Relaxed structures from a DFT study of SiMe3(NMe2) adsorbed on TiN(111), with a full layer of O in the places of the next N

They can include metastable forms and reference structures, such as a clean host or a free molecule. Learned potentials proposed many of the starting structures, and made any amorphous part.

A slab (C5H15N37O24SiTi48), relaxed in r2SCAN+rVV10 with the first 48 atoms held:
130
Lattice="10.3475 0 0 -5.1737 8.9612 0 0 0 30" pbc="T T F"
O 1.725 0 5
O 6.898 0 5
O -0.862 1.494 5
O 4.311 1.494 5
O 1.725 2.987 5
O 6.898 2.987 5
O -0.862 4.481 5
O 4.311 4.481 5
O -3.449 5.974 5
O 1.725 5.974 5
O -0.862 7.468 5
O 4.311 7.468 5
Ti 3.449 0 5.95
Ti 8.623 0 5.95
Ti 0.862 1.494 5.95
Ti 6.036 1.494 5.95
Ti -1.725 2.987 5.95
Ti 3.449 2.987 5.95
Ti 0.862 4.481 5.95
Ti 6.036 4.481 5.95
Ti -1.725 5.974 5.95
Ti 3.449 5.974 5.95
Ti -4.311 7.468 5.95
Ti 0.862 7.468 5.95
N 0 0 7.17
N 5.174 0 7.17
N 2.587 1.494 7.17
N 7.761 1.494 7.17
N 0 2.987 7.17
N 5.174 2.987 7.17
N -2.587 4.481 7.17
N 2.587 4.481 7.17
N 0 5.974 7.17
N 5.174 5.974 7.17
N -2.587 7.468 7.17
N 2.587 7.468 7.17
Ti 1.725 0 8.389
Ti 6.898 0 8.389
Ti -0.862 1.494 8.389
Ti 4.311 1.494 8.389
Ti 1.725 2.987 8.389
Ti 6.898 2.987 8.389
Ti -0.862 4.481 8.389
Ti 4.311 4.481 8.389
Ti -3.449 5.974 8.389
Ti 1.725 5.974 8.389
Ti -0.862 7.468 8.389
Ti 4.311 7.468 8.389
N 3.455 0.001 9.614
N 0.864 1.496 9.617
N 6.035 1.488 9.616
N -1.718 3 9.595
N 3.456 2.977 9.594
N 0.862 4.488 9.615
N 6.037 4.483 9.617
N -1.718 5.977 9.615
N 3.447 5.98 9.614
N 0.863 7.469 9.606
N 6.024 7.469 9.595
N 3.444 8.958 9.616
Ti 2.608 1.498 10.832
Ti 7.783 1.532 10.786
Ti -0.011 3.009 10.827
Ti 5.162 2.973 10.824
Ti 2.608 4.447 10.787
Ti -2.562 4.482 10.829
Ti 5.166 5.996 10.833
Ti -2.627 7.469 10.789
Ti 5.166 8.944 10.825
Ti 0.026 6.022 10.882
Ti 2.537 7.471 10.875
Ti 0.027 8.921 10.875
N 6.921 0.038 12.027
N 1.747 5.941 12.026
N -0.904 7.471 12.027
N -0.863 1.507 12.055
N 4.309 1.503 12.055
N 1.736 2.984 12.056
N 6.911 2.994 12.054
N -0.865 4.477 12.058
N 4.313 4.471 12.058
N 6.89 5.983 12.059
N 4.321 7.47 12.055
N -3.459 8.957 12.059
Ti 8.596 0.014 13.204
Ti 6.062 1.477 13.2
Ti 0.886 4.509 13.197
Ti -1.713 6.011 13.206
Ti 3.422 5.974 13.2
Ti -1.709 8.938 13.202
Ti 0.876 1.501 13.322
Ti 6.038 4.496 13.321
Ti -1.72 2.993 13.376
Ti 3.459 3.003 13.366
Ti -4.299 7.484 13.369
O 0.008 0.002 14.233
O 2.584 1.505 14.234
O 7.764 1.499 14.247
O -0.006 2.976 14.234
O 5.172 2.995 14.234
O 2.588 4.48 14.249
O 7.755 4.468 14.237
O 5.183 5.977 14.234
O -2.587 7.469 14.251
O 5.153 0.045 14.366
O -0.021 5.937 14.382
O 2.639 7.466 14.38
Ti 0.867 7.47 14.728
H 1.27 4.273 16.246
H 3.681 6.253 16.38
H 6.206 0.755 16.6
H -1.049 8.581 16.607
N 0.829 7.616 16.835
H 2.564 8.845 16.77
H -1.152 6.844 16.926
H -0.254 4.679 17.029
C 1.534 8.9 17.121
C 0.826 4.625 17.178
C -0.616 7.759 17.178
C 3.425 6.257 17.441
Si 1.596 6.21 17.745
H 1.016 3.863 17.94
H 3.862 5.354 17.878
H 3.911 7.117 17.907
H 6.697 0.148 18.195
H -0.733 7.97 18.244
C 1.226 6.498 19.556
H 0.172 6.35 19.794
H 1.524 7.487 19.91
H 1.794 5.765 20.136

A slab (C5H15N37O24SiTi48), relaxed in r2SCAN+rVV10 with the first 48 atoms held:
130
Lattice="10.3475 0 0 -5.1737 8.9612 0 0 0 30" pbc="T T F"
O 1.725 0 5
O 6.898 0 5
O -0.862 1.494 5
O 4.311 1.494 5
O 1.725 2.987 5
O 6.898 2.987 5
O -0.862 4.481 5
O 4.311 4.481 5
O -3.449 5.974 5
O 1.725 5.974 5
O -0.862 7.468 5
O 4.311 7.468 5
Ti 3.449 0 5.95
Ti 8.623 0 5.95
Ti 0.862 1.494 5.95
Ti 6.036 1.494 5.95
Ti -1.725 2.987 5.95
Ti 3.449 2.987 5.95
Ti 0.862 4.481 5.95
Ti 6.036 4.481 5.95
Ti -1.725 5.974 5.95
Ti 3.449 5.974 5.95
Ti -4.311 7.468 5.95
Ti 0.862 7.468 5.95
N 0 0 7.17
N 5.174 0 7.17
N 2.587 1.494 7.17
N 7.761 1.494 7.17
N 0 2.987 7.17
N 5.174 2.987 7.17
N -2.587 4.481 7.17
N 2.587 4.481 7.17
N 0 5.974 7.17
N 5.174 5.974 7.17
N -2.587 7.468 7.17
N 2.587 7.468 7.17
Ti 1.725 0 8.389
Ti 6.898 0 8.389
Ti -0.862 1.494 8.389
Ti 4.311 1.494 8.389
Ti 1.725 2.987 8.389
Ti 6.898 2.987 8.389
Ti -0.862 4.481 8.389
Ti 4.311 4.481 8.389
Ti -3.449 5.974 8.389
Ti 1.725 5.974 8.389
Ti -0.862 7.468 8.389
Ti 4.311 7.468 8.389
N 3.45 0.002 9.617
N 8.623 0.007 9.615
N 0.86 1.499 9.614
N 6.042 1.497 9.615
N -1.724 2.988 9.606
N 3.437 2.988 9.595
N 0.858 4.477 9.616
N 6.042 4.481 9.614
N -1.725 5.968 9.616
N 3.451 5.976 9.617
N -4.304 7.457 9.595
N 0.87 7.48 9.594
Ti 5.197 0.001 10.826
Ti 2.579 1.515 10.833
Ti 5.134 2.989 10.788
Ti 2.579 4.463 10.824
Ti 0.022 6.012 10.784
Ti 5.197 5.978 10.835
Ti -2.598 7.452 10.825
Ti 2.576 7.489 10.826
Ti -5.152 8.927 10.787
Ti 7.788 1.54 10.881
Ti -0.049 2.99 10.876
Ti -2.56 4.439 10.876
N -0.838 1.46 12.026
N 6.857 2.991 12.027
N -0.841 4.518 12.027
N 4.303 1.501 12.057
N 1.734 2.989 12.055
N 4.303 4.476 12.061
N -3.452 5.982 12.057
N 1.725 5.988 12.053
N -0.85 7.474 12.053
N 4.323 7.464 12.057
N -3.448 8.951 12.06
N 1.723 8.957 12.056
Ti 8.649 0.027 13.2
Ti 0.834 1.495 13.206
Ti 6.048 1.529 13.2
Ti 0.836 4.496 13.198
Ti 6.053 4.457 13.21
Ti -1.7 5.957 13.198
Ti 3.451 0.017 13.324
Ti 3.464 5.983 13.322
Ti 3.463 3.004 13.368
Ti -4.302 7.486 13.368
Ti 0.868 7.476 13.37
O 0 -0.001 14.25
O 2.597 1.496 14.234
O 2.593 4.483 14.234
O 0.006 5.98 14.244
O 5.171 5.985 14.235
O -2.587 7.477 14.232
O 2.58 7.457 14.236
O -0.006 8.948 14.237
O 5.174 2.985 14.252
O 7.74 1.457 14.364
O 0.052 2.994 14.38
O -2.608 4.525 14.386
Ti -1.72 2.992 14.73
H -1.177 6.15 16.24
H 1.157 4.091 16.389
H 8.689 0.733 16.615
H 6.666 1.975 16.593
H -0.084 1.531 16.747
N 8.59 2.842 16.837
H 6.651 3.708 16.951
C 9.24 1.528 17.119
H -2.706 5.831 17.056
C 7.141 2.762 17.18
C -1.622 5.829 17.183
C 0.898 4.078 17.449
Si -0.926 4.209 17.749
H 1.339 3.186 17.898
H 1.379 4.949 17.906
H -1.376 6.584 17.936
H 9.243 1.328 18.195
H 7.016 2.532 18.242
C -1.311 3.938 19.56
H -2.359 4.129 19.797
H -1.055 2.938 19.914
H -0.714 4.646 20.14

A slab (C5H15N37O24SiTi48), relaxed in rev-vdW-DF2 with the first 48 atoms held:
130
Lattice="10.362 0 0 -5.181 8.9737 0 0 0 30.042" pbc="T T F"
O 1.727 0 5.007
O 6.908 0 5.007
O -0.863 1.496 5.007
O 4.317 1.496 5.007
O 1.727 2.991 5.007
O 6.908 2.991 5.007
O -0.863 4.487 5.007
O 4.317 4.487 5.007
O -3.454 5.982 5.007
O 1.727 5.982 5.007
O -0.863 7.479 5.007
O 4.317 7.479 5.007
Ti 3.454 0 5.958
Ti 8.635 0 5.958
Ti 0.863 1.496 5.958
Ti 6.045 1.496 5.958
Ti -1.727 2.991 5.958
Ti 3.454 2.991 5.958
Ti 0.863 4.487 5.958
Ti 6.045 4.487 5.958
Ti -1.727 5.982 5.958
Ti 3.454 5.982 5.958
Ti -4.317 7.479 5.958
Ti 0.863 7.479 5.958
N 0 0 7.18
N 5.181 0 7.18
N 2.591 1.496 7.18
N 7.772 1.496 7.18
N 0 2.991 7.18
N 5.181 2.991 7.18
N -2.591 4.487 7.18
N 2.591 4.487 7.18
N 0 5.982 7.18
N 5.181 5.982 7.18
N -2.591 7.479 7.18
N 2.591 7.479 7.18
Ti 1.727 0 8.401
Ti 6.908 0 8.401
Ti -0.863 1.496 8.401
Ti 4.317 1.496 8.401
Ti 1.727 2.991 8.401
Ti 6.908 2.991 8.401
Ti -0.863 4.487 8.401
Ti 4.317 4.487 8.401
Ti -3.454 5.982 8.401
Ti 1.727 5.982 8.401
Ti -0.863 7.479 8.401
Ti 4.317 7.479 8.401
N 3.455 0.002 9.629
N 8.634 0.007 9.627
N 0.861 1.502 9.627
N 6.05 1.499 9.627
N -1.726 2.993 9.62
N 3.441 2.992 9.608
N 0.859 4.483 9.628
N 6.051 4.488 9.627
N -1.728 5.977 9.629
N 3.456 5.984 9.63
N -4.31 7.467 9.608
N 0.871 7.491 9.608
Ti 5.202 0.002 10.841
Ti 2.584 1.515 10.847
Ti 5.143 2.994 10.804
Ti 2.583 4.472 10.84
Ti 0.021 6.018 10.8
Ti 5.201 5.986 10.849
Ti -2.6 7.464 10.84
Ti 2.581 7.497 10.841
Ti -5.16 8.942 10.803
Ti 7.796 1.539 10.892
Ti -0.045 2.994 10.887
Ti -2.566 4.449 10.888
N -0.841 1.465 12.042
N 6.87 2.995 12.043
N -0.844 4.521 12.043
N 4.309 1.503 12.072
N 1.735 2.993 12.07
N 4.31 4.484 12.075
N -3.457 5.99 12.072
N 1.728 5.995 12.068
N -0.853 7.484 12.068
N 4.328 7.474 12.072
N -3.453 8.965 12.074
N 1.725 8.97 12.07
Ti 8.663 0.026 13.217
Ti 0.835 1.494 13.223
Ti 6.053 1.532 13.216
Ti 0.836 4.504 13.216
Ti 6.059 4.461 13.228
Ti -1.701 5.965 13.216
Ti 3.455 0.016 13.344
Ti 3.467 5.99 13.342
Ti 3.464 3.006 13.38
Ti -4.308 7.492 13.382
Ti 0.87 7.489 13.381
O -0.001 0 14.275
O 2.599 1.498 14.261
O 5.182 2.989 14.276
O 2.595 4.488 14.262
O 0.005 5.987 14.268
O 5.178 5.992 14.263
O -2.591 7.486 14.26
O 2.584 7.47 14.264
O -0.005 8.962 14.263
O 7.75 1.46 14.389
O 0.048 2.997 14.408
O -2.61 4.53 14.414
Ti -1.724 2.994 14.782
H -1.028 6.081 16.299
H 1.228 3.923 16.452
H 6.59 2.089 16.627
H 8.523 0.695 16.684
H -0.198 1.379 16.797
N 8.581 2.816 16.903
H 6.698 3.823 17.024
C 9.139 1.456 17.184
C 7.123 2.834 17.238
H -2.55 5.879 17.198
C -1.456 5.8 17.272
C 0.969 3.889 17.52
Si -0.853 4.13 17.831
H 1.352 2.946 17.939
H 1.508 4.715 18.011
H -1.118 6.547 18.009
H 9.14 1.255 18.268
H 6.97 2.589 18.302
C -1.247 3.864 19.651
H -2.297 4.083 19.891
H -1.015 2.848 20.001
H -0.626 4.559 20.237

A slab (C5H15N37O24SiTi48), relaxed in vdW-DF2 with the first 48 atoms held:
130
Lattice="10.6041 0 0 -5.3021 9.1834 0 0 0 30.744" pbc="T T F"
O 1.768 0 5.124
O 7.069 0 5.124
O -0.883 1.531 5.124
O 4.418 1.531 5.124
O 1.768 3.061 5.124
O 7.069 3.061 5.124
O -0.883 4.592 5.124
O 4.418 4.592 5.124
O -3.535 6.122 5.124
O 1.768 6.122 5.124
O -0.883 7.653 5.124
O 4.418 7.653 5.124
Ti 3.534 0 6.098
Ti 8.837 0 6.098
Ti 0.883 1.531 6.098
Ti 6.186 1.531 6.098
Ti -1.768 3.061 6.098
Ti 3.534 3.061 6.098
Ti 0.883 4.592 6.098
Ti 6.186 4.592 6.098
Ti -1.768 6.122 6.098
Ti 3.534 6.122 6.098
Ti -4.418 7.653 6.098
Ti 0.883 7.653 6.098
N 0 0 7.348
N 5.302 0 7.348
N 2.651 1.531 7.348
N 7.953 1.531 7.348
N 0 3.061 7.348
N 5.302 3.061 7.348
N -2.651 4.592 7.348
N 2.651 4.592 7.348
N 0 6.122 7.348
N 5.302 6.122 7.348
N -2.651 7.653 7.348
N 2.651 7.653 7.348
Ti 1.768 0 8.597
Ti 7.069 0 8.597
Ti -0.883 1.531 8.597
Ti 4.418 1.531 8.597
Ti 1.768 3.061 8.597
Ti 7.069 3.061 8.597
Ti -0.883 4.592 8.597
Ti 4.418 4.592 8.597
Ti -3.535 6.122 8.597
Ti 1.768 6.122 8.597
Ti -0.883 7.653 8.597
Ti 4.418 7.653 8.597
N -1.767 3.062 9.838
N 3.522 3.062 9.826
N -4.411 7.642 9.826
N 0.891 7.666 9.825
N 3.535 0.002 9.857
N 8.837 0.004 9.852
N 0.882 1.534 9.852
N 6.188 1.533 9.852
N 0.881 4.589 9.852
N 6.189 4.593 9.852
N -1.769 6.119 9.852
N 3.536 6.124 9.858
Ti 2.647 1.564 11.102
Ti 5.247 3.062 11.061
Ti 2.645 4.562 11.094
Ti 5.333 6.136 11.103
Ti 0.03 6.174 11.058
Ti -2.674 7.633 11.094
Ti 2.626 7.675 11.096
Ti -5.275 9.136 11.06
Ti 0.031 9.174 11.095
Ti 7.989 1.593 11.155
Ti -0.068 3.063 11.15
Ti -2.616 4.534 11.151
N -0.853 1.484 12.305
N 7.013 3.065 12.305
N -0.855 4.642 12.304
N 1.764 6.138 12.349
N -0.869 7.657 12.348
N 4.41 1.543 12.352
N 1.775 3.063 12.352
N 4.409 4.582 12.357
N -3.538 6.13 12.352
N 4.433 7.653 12.353
N -3.539 9.171 12.356
N 1.765 9.18 12.353
Ti 8.859 0.039 13.513
Ti 0.847 1.541 13.517
Ti 6.208 1.569 13.513
Ti 0.848 4.599 13.507
Ti 6.213 4.565 13.52
Ti -1.746 6.094 13.507
Ti 3.536 0.017 13.616
Ti 3.548 6.132 13.615
Ti 3.548 3.077 13.786
Ti -4.411 7.672 13.788
Ti 0.886 7.657 13.786
O 2.667 1.545 14.575
O 5.296 3.061 14.596
O 2.662 4.585 14.578
O 0.007 6.133 14.589
O 5.305 6.145 14.576
O 2.634 7.645 14.579
O -2.662 7.662 14.575
O -5.299 9.179 14.596
O 0 9.163 14.579
O 7.95 1.527 14.71
O 0.013 3.068 14.722
O -2.653 4.606 14.725
Ti -1.764 3.067 15.183
H -1.251 6.244 16.691
H 1.157 4.215 16.818
H 6.817 2.135 17.115
H 8.826 0.803 17.152
H -0.177 1.54 17.31
N 8.795 2.939 17.354
H 6.861 3.873 17.454
C 9.398 1.578 17.663
C 7.314 2.913 17.697
H -2.698 6 17.674
C -1.606 5.967 17.684
C 0.929 4.159 17.884
Si -0.907 4.32 18.249
H 1.357 3.233 18.276
H 1.447 4.993 18.37
H -1.261 6.739 18.381
H 9.372 1.385 18.74
H 7.175 2.7 18.761
C -1.232 4.068 20.099
H -2.283 4.208 20.362
H -0.919 3.083 20.455
H -0.655 4.812 20.655
